Relaxed point defects in MgTi2O5 (Cmcm)

Each is one defect in a periodic cell, named by the atoms that it adds and removes. Nearby atoms may have rearranged, and its site needn't be the most stable one. Unless it was free, the lattice is the bulk crystal's, which may come from another functional.

La in place of one Mg atom (LaMg9O50Ti20, charge +1), loosely relaxed in r2SCAN:
80
Lattice="0 -9.7247 0 0 0 10.0147 -9.3217 -4.8624 0" pbc="T T T"
O -9.32 -11.445 0.506
O -5.575 -11.531 0.58
Ti -7.411 -10.957 0.595
O -7.44 -6.719 0.589
O -3.744 -6.666 0.574
Ti -9.314 -6.328 0.584
Ti -1.903 -6.093 0.599
O -1.874 -1.84 0.6
Ti -3.726 -11.002 0.661
Ti -5.586 -6.141 0.658
O -9.245 -14.298 0.959
O -3.695 -9.25 1.136
O -7.439 -9.237 1.106
O -5.628 -4.39 1.133
O -1.883 -4.369 1.105
O -7.32 -11.664 2.504
La -0.006 -7.895 2.502
Mg -7.438 -7.821 2.5
Mg -3.777 -7.793 2.503
O -9.319 -7.023 2.504
O -5.599 -6.946 2.5
O -2.007 -6.796 2.498
Mg -1.879 -2.956 2.501
Mg -5.546 -2.932 2.5
O -3.721 -2.085 2.503
O -3.693 -9.252 3.869
O -7.437 -9.234 3.897
O -5.628 -4.389 3.868
O -1.883 -4.371 3.896
O -0.01 -9.437 4.042
Ti -3.727 -11.004 4.344
Ti -5.586 -6.14 4.344
O -5.575 -11.529 4.426
Ti -7.412 -10.958 4.403
O -7.439 -6.71 4.41
O -3.742 -6.668 4.424
Ti -9.315 -6.331 4.414
Ti -1.903 -6.091 4.409
O -1.876 -1.848 4.412
O 0 -6.581 4.496
O -7.478 -12.792 5.634
O -1.842 -7.93 5.637
O -3.75 -3.047 5.645
Ti -7.406 -8.409 5.7
Ti -3.708 -8.43 5.684
O -9.32 -7.952 5.671
O -5.568 -7.91 5.651
Ti -5.615 -3.567 5.684
Ti -1.918 -3.543 5.701
Ti -0.001 -8.522 5.782
O -3.719 -10.181 6.14
O -5.595 -5.318 6.139
O -7.381 -10.166 6.17
O -9.308 -5.392 6.231
O -1.937 -5.303 6.171
O -5.608 -12.475 7.506
Mg -7.449 -11.633 7.507
Mg -3.76 -11.617 7.51
O -7.427 -7.6 7.51
O -3.704 -7.613 7.512
O 0.001 -7.599 7.509
Mg -5.558 -6.757 7.508
Mg -1.868 -6.769 7.509
O -1.894 -2.74 7.507
Mg -0.001 -2.005 7.508
O -7.378 -10.167 8.846
O -1.937 -5.303 8.846
O -0.034 -0.531 8.79
O -3.72 -10.18 8.88
O -5.6 -5.318 8.877
Ti -0.002 -8.519 9.234
Ti -7.407 -8.408 9.314
Ti -3.711 -8.429 9.333
Ti -5.617 -3.567 9.333
Ti -1.918 -3.546 9.316
O 0.001 -3.09 9.345
O -7.475 -12.789 9.372
O -5.568 -7.911 9.368
O -1.839 -7.933 9.394
O -3.749 -3.045 9.372

La in place of one Mg atom (LaMg9O50Ti20, charge +2, atomic moments summing to 0.9 μB), loosely relaxed in r2SCAN:
80
Lattice="0 -9.7247 0 0 0 10.0147 -9.3217 -4.8624 0" pbc="T T T"
O -9.318 -11.499 0.481
O -5.569 -11.508 0.595
Ti -7.393 -10.955 0.61
O -7.433 -6.713 0.611
O -3.741 -6.646 0.598
Ti -1.912 -6.093 0.611
O -1.881 -1.854 0.608
Ti -3.723 -10.99 0.666
O -0.005 -9.525 0.698
Ti -9.315 -6.479 0.725
Ti -5.583 -6.129 0.668
O -7.464 -9.235 1.112
O -3.663 -9.238 1.13
O -5.652 -4.377 1.131
O -1.85 -4.374 1.113
La -9.311 -12.914 2.419
O -7.356 -11.722 2.483
Mg -7.395 -7.848 2.528
Mg -3.765 -7.795 2.504
O -9.318 -7.041 2.519
O -5.59 -6.952 2.504
O -1.951 -6.863 2.485
Mg -1.918 -2.986 2.527
Mg -5.545 -2.934 2.504
O -3.721 -2.087 2.504
O -7.476 -9.264 3.892
O -3.687 -9.26 3.866
O -5.631 -4.398 3.865
O -1.844 -4.402 3.891
O -0.009 -9.453 4.087
Ti -3.731 -11.008 4.34
Ti -5.575 -6.148 4.341
O -9.317 -11.556 4.44
O -5.583 -11.535 4.405
Ti -7.427 -10.995 4.376
O -7.451 -6.724 4.4
O -3.728 -6.673 4.404
Ti -1.878 -6.132 4.376
O -1.863 -1.864 4.402
Ti -9.315 -6.348 4.507
O -7.469 -12.795 5.65
O -5.573 -7.919 5.628
O -3.743 -3.059 5.631
Ti -7.396 -8.433 5.693
Ti -3.712 -8.439 5.682
O -9.319 -7.95 5.7
O -1.846 -7.932 5.655
Ti -5.607 -3.579 5.68
Ti -1.924 -3.572 5.693
Ti -9.321 -13.34 5.767
O -7.381 -10.184 6.146
O -3.718 -10.189 6.133
O -5.592 -5.329 6.133
O -1.925 -5.322 6.146
O -9.311 -5.365 6.295
O -5.583 -12.481 7.502
O -9.317 -12.346 7.475
Mg -7.391 -11.6 7.495
Mg -3.748 -11.614 7.506
O -7.423 -7.62 7.513
O -3.735 -7.618 7.502
Mg -9.318 -6.902 7.528
Mg -5.569 -6.752 7.507
Mg -1.924 -6.738 7.496
O -1.892 -2.757 7.514
O -9.312 -5.211 8.59
O -7.372 -10.153 8.852
O -3.714 -10.179 8.881
O -5.598 -5.317 8.882
O -1.94 -5.29 8.853
Ti 0 -8.288 9.174
Ti -7.381 -8.403 9.317
Ti -3.712 -8.429 9.328
Ti -5.61 -3.566 9.327
Ti -1.939 -3.538 9.316
O -7.455 -12.733 9.358
O -9.317 -7.885 9.368
O -5.562 -7.906 9.387
O -1.862 -7.87 9.351
O -3.754 -3.044 9.387

La in place of one Mg atom (LaMg9O50Ti20, charge +2, atomic moments summing to 0.9 μB), loosely relaxed in HSE06:
80
Lattice="0 -9.7247 0 0 0 10.0147 -9.3217 -4.8624 0" pbc="T T T"
O -9.318 -11.503 0.49
O -5.565 -11.504 0.593
Ti -7.384 -10.953 0.612
O -7.433 -6.719 0.608
O -3.746 -6.641 0.596
Ti -1.92 -6.089 0.612
O -1.881 -1.858 0.605
Ti -3.718 -10.986 0.668
O 0 -9.53 0.685
Ti -9.315 -6.478 0.743
Ti -5.588 -6.124 0.669
O -7.457 -9.247 1.109
O -3.664 -9.246 1.121
O -5.649 -4.384 1.122
O -1.856 -4.384 1.109
La -9.312 -12.91 2.408
O -7.357 -11.728 2.482
Mg -7.394 -7.859 2.532
Mg -3.77 -7.806 2.504
O -9.318 -7.036 2.515
O -5.592 -6.944 2.506
O -1.949 -6.868 2.483
Mg -1.918 -2.997 2.532
Mg -5.539 -2.944 2.504
O -3.719 -2.081 2.505
O -7.472 -9.277 3.899
O -3.689 -9.272 3.874
O -5.625 -4.409 3.874
O -1.845 -4.416 3.899
O -0.01 -9.457 4.08
Ti -3.73 -11.007 4.34
Ti -5.576 -6.147 4.34
O -9.317 -11.562 4.425
O -5.584 -11.538 4.407
Ti -7.427 -10.996 4.376
O -7.455 -6.729 4.407
O -3.727 -6.675 4.405
Ti -1.878 -6.134 4.375
O -1.86 -1.87 4.409
Ti -9.316 -6.339 4.519
O -7.471 -12.799 5.645
O -5.575 -7.921 5.622
O -3.74 -3.06 5.626
Ti -7.396 -8.437 5.694
Ti -3.712 -8.442 5.681
O -9.318 -7.947 5.703
O -1.844 -7.936 5.65
Ti -5.609 -3.581 5.68
Ti -1.924 -3.575 5.695
Ti 0 -8.487 5.757
O -7.388 -10.179 6.136
O -3.721 -10.182 6.124
O -5.591 -5.32 6.124
O -1.92 -5.317 6.136
O -9.313 -5.362 6.271
O -5.583 -12.49 7.501
O -9.317 -12.364 7.477
Mg -7.389 -11.591 7.493
Mg -3.748 -11.604 7.505
O -7.424 -7.632 7.516
O -3.736 -7.626 7.5
Mg -9.318 -6.888 7.53
Mg -5.57 -6.742 7.506
Mg -1.927 -6.728 7.494
O -1.891 -2.767 7.516
O -9.315 -5.178 8.589
O -3.714 -10.167 8.888
O -7.375 -10.143 8.864
O -5.601 -5.306 8.889
O -1.937 -5.281 8.864
Ti 0 -8.262 9.184
Ti -7.379 -8.402 9.318
Ti -3.712 -8.428 9.325
Ti -5.609 -3.566 9.325
Ti -1.942 -3.539 9.316
O -7.452 -12.724 9.361
O -9.317 -7.869 9.381
O -5.563 -7.906 9.391
O -1.863 -7.861 9.355
O -3.752 -3.043 9.39

La in place of one Mg atom (LaMg9O50Ti20, charge +1), relaxed in HSE06:
80
Lattice="0 -9.7247 0 0 0 10.0147 -9.3217 -4.8624 0" pbc="T T T"
O -9.32 -11.445 0.522
O -5.575 -11.53 0.575
Ti -7.41 -10.956 0.598
O -7.441 -6.721 0.582
O -3.744 -6.664 0.57
Ti -9.314 -6.324 0.586
Ti -1.902 -6.091 0.601
O -1.874 -1.843 0.593
Ti -3.725 -10.999 0.661
Ti -5.587 -6.138 0.657
O -9.251 -14.303 0.958
O -3.697 -9.26 1.128
O -7.437 -9.247 1.099
O -5.624 -4.399 1.124
O -1.882 -4.379 1.099
O -7.32 -11.669 2.503
La -0.005 -7.893 2.503
Mg -7.438 -7.828 2.5
Mg -3.779 -7.802 2.503
O -9.319 -7.013 2.503
O -5.6 -6.937 2.5
O -2.004 -6.801 2.498
Mg -1.877 -2.963 2.501
Mg -5.542 -2.941 2.5
O -3.72 -2.076 2.503
O -3.695 -9.261 3.878
O -7.436 -9.244 3.903
O -5.623 -4.398 3.876
O -1.883 -4.38 3.903
O -0.011 -9.442 4.044
Ti -3.726 -11.001 4.344
Ti -5.587 -6.136 4.345
O -5.575 -11.528 4.431
Ti -7.412 -10.956 4.401
O -7.441 -6.712 4.416
O -3.743 -6.666 4.429
Ti -9.315 -6.327 4.412
Ti -1.902 -6.09 4.406
O -1.876 -1.85 4.418
O 0 -6.582 4.479
O -7.478 -12.793 5.627
O -5.57 -7.91 5.648
O -1.841 -7.931 5.631
O -3.748 -3.047 5.641
Ti -7.407 -8.411 5.701
Ti -3.707 -8.431 5.685
O -9.32 -7.943 5.666
Ti -5.616 -3.567 5.685
Ti -1.918 -3.545 5.701
Ti -0.001 -8.523 5.78
O -3.718 -10.172 6.132
O -5.597 -5.309 6.131
O -7.389 -10.16 6.159
O -9.309 -5.379 6.22
O -1.931 -5.297 6.159
O -5.609 -12.484 7.506
Mg -7.449 -11.625 7.508
Mg -3.759 -11.609 7.51
O -7.429 -7.614 7.51
O -3.704 -7.622 7.512
O 0.001 -7.614 7.509
Mg -1.869 -6.761 7.508
Mg -5.559 -6.749 7.508
O -1.892 -2.753 7.507
Mg -0.001 -1.991 7.509
O -0.033 -0.517 8.8
O -7.386 -10.161 8.858
O -3.72 -10.171 8.888
O -5.602 -5.309 8.885
O -1.93 -5.297 8.858
Ti -0.003 -8.52 9.237
Ti -7.408 -8.41 9.314
Ti -3.71 -8.431 9.332
O -9.321 -7.943 9.349
Ti -5.618 -3.568 9.332
Ti -1.919 -3.548 9.316
O -7.474 -12.789 9.377
O -5.57 -7.912 9.371
O -1.838 -7.934 9.401
O -3.747 -3.045 9.375

La in place of one Mg atom (LaMg9O50Ti20, atomic moments summing to 0.9 μB), loosely relaxed in HSE06:
80
Lattice="0 -9.7247 0 0 0 10.0147 -9.3217 -4.8624 0" pbc="T T T"
O -5.541 -11.524 0.519
O -9.317 -11.438 0.52
Ti -7.39 -10.954 0.612
O -7.442 -6.697 0.586
O -3.741 -6.663 0.565
Ti -9.314 -6.321 0.599
Ti -1.891 -6.096 0.615
O -1.867 -1.851 0.572
Ti -3.713 -11 0.652
Ti -5.581 -6.142 0.656
O -9.319 -14.292 0.974
O -3.699 -9.262 1.126
O -7.433 -9.24 1.1
O -5.606 -4.397 1.116
O -1.879 -4.383 1.105
O -7.254 -11.684 2.414
La -9.269 -12.722 2.521
Mg -7.444 -7.826 2.507
Mg -3.774 -7.81 2.505
O -5.597 -6.944 2.493
O -1.992 -6.815 2.488
Mg -1.867 -2.973 2.508
Mg -5.502 -2.948 2.491
O -3.695 -2.08 2.479
O -0.001 -2.14 2.494
O -3.718 -9.271 3.881
O -7.49 -9.196 3.918
O -5.606 -4.408 3.866
O -1.866 -4.394 3.91
O -0.126 -9.431 4.045
O -5.514 -11.586 4.418
Ti -7.406 -10.978 4.385
Ti -3.729 -11.018 4.355
O -7.452 -6.65 4.397
O -3.754 -6.694 4.422
Ti -5.589 -6.146 4.35
Ti -1.899 -6.114 4.423
O -1.873 -1.871 4.417
Ti 0 -1.452 4.43
O -0.085 -6.621 4.54
O -7.485 -12.811 5.605
Ti -7.427 -8.447 5.68
Ti -3.737 -8.442 5.68
O -5.581 -7.902 5.651
O -1.881 -7.946 5.683
Ti -5.606 -3.565 5.671
Ti -1.907 -3.56 5.696
O -3.734 -3.064 5.676
O -0.009 -3.066 5.683
Ti -0.024 -8.504 5.782
O -3.728 -10.183 6.137
O -5.589 -5.307 6.127
O -7.403 -10.127 6.214
O -9.289 -5.367 6.221
O -1.962 -5.299 6.175
O -5.618 -12.48 7.499
Mg -7.454 -11.613 7.505
Mg -3.75 -11.621 7.51
O -7.432 -7.592 7.534
O -3.728 -7.619 7.524
O -0.002 -7.606 7.513
Mg -9.311 -6.846 7.512
Mg -5.579 -6.752 7.501
Mg -1.887 -6.768 7.513
O -1.878 -2.746 7.519
O -0.011 -0.504 8.804
O -7.377 -10.154 8.854
O -3.693 -10.166 8.875
O -5.605 -5.311 8.878
O -1.919 -5.302 8.859
Ti -0.003 -8.512 9.247
Ti -7.409 -8.408 9.299
Ti -3.714 -8.427 9.326
Ti -5.612 -3.567 9.32
Ti -1.907 -3.552 9.307
O -7.473 -12.794 9.385
O -9.318 -7.941 9.361
O -5.569 -7.911 9.388
O -1.84 -7.928 9.393
O -3.738 -3.061 9.353
